Relaxed structures: Fm-3m SnTe(100) on P-3m1 CaMg2N2(0001)

5 cells of SnTe(100) on 9 of CaMg2N2(0001), with [001] along [1-100]; the film is strained by +0.1% and −3.7% in the plane and +0.3% along its normal. The learned potential PET-MAD placed the film on the substrate, for up to three pairs of terminations. DFT then relaxed up to 6 Å on each side of the interface, with the rest of the substrate held and the rest of the film rigid, and the same atoms of each slab alone.

The interface (27 Ca, 54 Mg, 54 N, 35 Sn and 35 Te atoms), relaxed in r2SCAN+rVV10:
205
Lattice="0 6.1023 0 -15.8542 -3.0511 0 0 0 51.84" pbc="T T F"
Mg -14.092 -2.032 6.721
Mg -10.569 -2.032 6.721
Mg -12.331 1.019 6.721
Mg -8.808 1.019 6.721
Mg -5.285 1.019 6.721
Mg -1.761 1.019 6.721
Mg -7.046 4.07 6.721
Mg -3.523 4.07 6.721
Mg 0 4.07 6.721
N -12.33 -1.016 7.313
N -8.807 -1.016 7.313
N -5.284 -1.016 7.313
N -14.092 2.035 7.313
N -10.569 2.035 7.313
N -7.046 2.035 7.313
N -3.522 2.035 7.313
N 0.001 2.035 7.313
N -1.761 5.086 7.313
Ca -15.847 -3.047 8.915
Ca -14.086 0.004 8.915
Ca -10.563 0.004 8.915
Ca -7.04 0.004 8.915
Ca -3.517 0.004 8.915
Ca -12.324 3.055 8.915
Ca -8.801 3.055 8.915
Ca -5.278 3.055 8.915
Ca -1.755 3.055 8.915
N -14.092 -2.034 10.54
N -10.568 -2.034 10.54
N -12.33 1.017 10.54
N -8.807 1.017 10.54
N -5.284 1.017 10.54
N -1.761 1.017 10.54
N -7.045 4.068 10.54
N -3.522 4.068 10.54
N 0.001 4.068 10.54
Mg -12.33 -1.017 11.086
Mg -8.807 -1.017 11.086
Mg -5.284 -1.017 11.086
Mg -14.092 2.034 11.086
Mg -10.569 2.034 11.086
Mg -7.046 2.034 11.086
Mg -3.522 2.034 11.086
Mg 0.001 2.034 11.086
Mg -1.761 5.085 11.086
Mg -14.093 -2.034 12.775
Mg -10.569 -2.034 12.775
Mg -12.331 1.017 12.775
Mg -8.808 1.017 12.775
Mg -5.285 1.017 12.775
Mg -1.762 1.017 12.775
Mg -7.046 4.068 12.775
Mg -3.523 4.068 12.775
Mg 0 4.068 12.775
N -12.331 -1.017 13.333
N -8.808 -1.017 13.333
N -5.285 -1.017 13.333
N -14.093 2.034 13.333
N -10.569 2.034 13.333
N -7.046 2.034 13.333
N -3.523 2.034 13.333
N 0 2.034 13.333
N -1.762 5.085 13.333
Ca -14.093 0 14.95
Ca -10.569 0 14.95
Ca -7.046 0 14.95
Ca -3.523 0 14.95
Ca 0 0 14.95
Ca -12.331 3.051 14.95
Ca -8.808 3.051 14.95
Ca -5.285 3.051 14.95
Ca -1.762 3.051 14.95
N -14.093 -2.034 16.566
N -10.569 -2.034 16.566
N -12.331 1.017 16.566
N -8.808 1.017 16.566
N -5.285 1.017 16.566
N -1.762 1.017 16.566
N -7.046 4.068 16.566
N -3.523 4.068 16.566
N 0 4.068 16.566
Mg -12.331 -1.017 17.125
Mg -8.808 -1.017 17.125
Mg -5.285 -1.017 17.125
Mg -14.093 2.034 17.125
Mg -10.569 2.034 17.125
Mg -7.046 2.034 17.125
Mg -3.523 2.034 17.125
Mg 0 2.034 17.125
Mg -1.762 5.085 17.125
Mg -14.096 -2.041 18.819
Mg -12.336 1.018 18.834
Mg -8.808 1.021 18.816
Mg -5.279 1.018 18.834
Mg -1.753 1.021 18.822
Mg -10.572 4.064 18.818
Mg -7.044 4.064 18.818
Mg -3.52 4.061 18.82
Mg -0.009 4.072 18.822
N -15.842 -1.012 19.36
N -12.333 -1.018 19.409
N -8.808 -1.011 19.358
N -14.085 2.028 19.394
N -10.583 2.03 19.375
N -7.033 2.03 19.375
N -3.531 2.027 19.394
N -5.282 5.084 19.409
N -1.774 5.091 19.36
Ca -14.188 -0.04 20.994
Ca -10.51 -0.029 20.985
Ca -7.105 -0.03 20.985
Ca -3.428 -0.04 20.994
Ca -15.847 3.027 21.005
Ca -8.808 3.04 20.957
Ca -1.769 3.026 21.005
Ca -12.332 3.138 21.009
Ca -5.284 3.138 21.009
N -8.808 1.019 22.388
N -14.095 -2.043 22.543
N -10.555 -2.025 22.48
N -1.758 0.997 22.473
N -0.004 4.048 22.472
N -7.061 4.077 22.481
N -3.52 4.059 22.542
Mg -8.808 -0.987 23.188
Mg -0.021 2.032 23.22
Mg -1.741 5.083 23.22
Mg -12.313 -1.156 23.35
N -12.29 1.038 23.315
N -5.325 1.038 23.315
Mg -14.228 2.064 23.331
Mg -10.401 2.112 23.269
Mg -7.215 2.111 23.27
Mg -3.387 2.064 23.331
Mg -5.302 4.946 23.35
Sn -12.137 1.154 25.517
Sn -5.477 1.153 25.518
Te -8.809 1.408 25.947
Te -15.204 1.421 26.14
Te -2.41 1.426 26.141
Te -11.967 -1.804 26.165
Sn -15.022 -1.743 26.212
Sn -8.8 4.313 26.204
Te -5.643 4.294 26.165
Sn -2.585 4.361 26.214
Sn -8.806 1.421 29.144
Te -15.168 -1.605 29.194
Te -8.808 -1.622 29.162
Sn -15.007 1.437 29.237
Sn -2.604 1.441 29.234
Te -2.448 4.499 29.196
Sn -12.01 -1.611 29.269
Te -11.954 1.429 29.3
Te -5.66 1.429 29.3
Sn -5.603 4.489 29.271
Sn -15.15 -1.617 32.419
Te -11.979 -1.616 32.419
Sn -8.808 -1.617 32.419
Te -15.15 1.435 32.419
Sn -11.979 1.435 32.419
Te -8.808 1.435 32.419
Sn -5.637 1.435 32.419
Te -2.466 1.435 32.419
Te -5.637 4.486 32.419
Sn -2.466 4.486 32.419
Te -15.15 -1.617 35.597
Sn -11.979 -1.616 35.597
Te -8.808 -1.617 35.597
Sn -15.15 1.435 35.597
Te -11.979 1.435 35.597
Sn -8.808 1.435 35.597
Te -5.637 1.435 35.597
Sn -2.466 1.435 35.597
Sn -5.637 4.486 35.597
Te -2.466 4.486 35.597
Sn -15.15 -1.617 38.776
Te -11.979 -1.616 38.776
Sn -8.808 -1.617 38.776
Te -15.15 1.435 38.776
Sn -11.979 1.435 38.776
Te -8.808 1.435 38.776
Sn -5.637 1.435 38.776
Te -2.466 1.435 38.776
Te -5.637 4.486 38.776
Sn -2.466 4.486 38.776
Te -15.159 -1.621 41.996
Te -8.818 -1.621 41.996
Te -11.988 1.43 41.996
Te -5.647 1.43 41.996
Te -2.476 4.481 41.996
Sn -11.982 -1.616 42.061
Sn -15.153 1.435 42.061
Sn -8.811 1.435 42.061
Sn -2.469 1.435 42.061
Sn -5.64 4.486 42.061
Sn -15.148 -1.612 44.992
Sn -8.806 -1.612 44.992
Sn -11.977 1.439 44.992
Sn -5.636 1.439 44.992
Sn -2.465 4.49 44.992
Te -11.979 -1.621 45.12
Te -15.149 1.43 45.12
Te -8.808 1.43 45.12
Te -2.466 1.43 45.12
Te -5.637 4.481 45.12

The strained slab of Fm-3m SnTe(100) alone (35 Sn and 35 Te atoms), relaxed in r2SCAN+rVV10:
70
Lattice="0 6.1023 0 -15.8542 -3.0511 0 0 0 33.6" pbc="T T F"
Te -12.016 -1.642 7.28
Te -15.187 1.415 7.284
Te -8.846 1.412 7.28
Te -2.502 1.411 7.282
Te -5.675 4.46 7.283
Sn -15.095 -1.628 7.411
Sn -8.753 -1.632 7.41
Sn -11.924 1.417 7.411
Sn -5.582 1.42 7.409
Sn -2.413 4.472 7.411
Sn -11.991 -1.638 10.34
Sn -15.162 1.416 10.341
Sn -8.817 1.404 10.339
Sn -2.477 1.41 10.34
Sn -5.647 4.462 10.339
Te -8.827 -1.653 10.403
Te -15.171 -1.64 10.402
Te -11.999 1.411 10.404
Te -5.654 1.405 10.4
Te -2.487 4.456 10.403
Sn -15.153 -1.637 13.618
Te -11.982 -1.637 13.618
Sn -8.812 -1.637 13.618
Te -15.153 1.414 13.618
Sn -11.982 1.414 13.618
Te -8.812 1.414 13.618
Sn -5.641 1.414 13.618
Te -2.47 1.414 13.618
Te -5.641 4.465 13.618
Sn -2.47 4.465 13.618
Te -15.153 -1.637 16.797
Sn -11.982 -1.637 16.797
Te -8.812 -1.637 16.797
Sn -15.153 1.414 16.797
Te -11.982 1.414 16.797
Sn -8.812 1.414 16.797
Te -5.641 1.414 16.797
Sn -2.47 1.414 16.797
Sn -5.641 4.465 16.797
Te -2.47 4.465 16.797
Sn -15.153 -1.637 19.975
Te -11.982 -1.637 19.975
Sn -8.812 -1.637 19.975
Te -15.153 1.414 19.975
Sn -11.982 1.414 19.975
Te -8.812 1.414 19.975
Sn -5.641 1.414 19.975
Te -2.47 1.414 19.975
Te -5.641 4.465 19.975
Sn -2.47 4.465 19.975
Te -15.163 -1.642 23.195
Te -8.821 -1.642 23.195
Te -11.992 1.409 23.195
Te -5.65 1.409 23.195
Te -2.479 4.46 23.195
Sn -11.986 -1.637 23.26
Sn -15.156 1.414 23.26
Sn -8.815 1.414 23.26
Sn -2.473 1.414 23.26
Sn -5.644 4.465 23.26
Sn -15.152 -1.633 26.192
Sn -8.81 -1.633 26.192
Sn -11.981 1.419 26.192
Sn -5.639 1.419 26.192
Sn -2.468 4.47 26.192
Te -11.982 -1.642 26.32
Te -15.153 1.409 26.32
Te -8.811 1.409 26.32
Te -2.47 1.409 26.32
Te -5.64 4.46 26.32
